Relaxed surfaces of SeSbBr (P-3m1)

Miller indices refer to the conventional cell with roughly a = 4.0 Å, c = 12.8 Å. A slab's termination, or an adsorbate's site, needn't be the most stable one. Unless it was free, the lattice is the bulk crystal's, which may come from another functional.

A (0001) slab (2 Br, 2 Sb and 2 Se atoms), relaxed in r2SCAN+D4:
6
Lattice="4.0319 0 0 -2.0159 3.4917 0 0 0 24.1997" pbc="T T F"
Se 0 2.328 7.141
Sb 0 0 8.666
Br 2.016 1.164 10.554
Br 0 2.328 13.645
Sb 0 0 15.534
Se 2.016 1.164 17.058

A (0001) slab (2 Br, 2 Sb and 2 Se atoms), relaxed in r2SCAN+D4:
6
Lattice="4.0319 0 0 -2.0159 3.4917 0 0 0 24.0855" pbc="T T F"
Br 0 2.328 7.14
Sb 0 0 9.026
Se 2.016 1.164 10.552
Se 0 2.328 13.533
Sb 0 0 15.06
Br 2.016 1.164 16.946
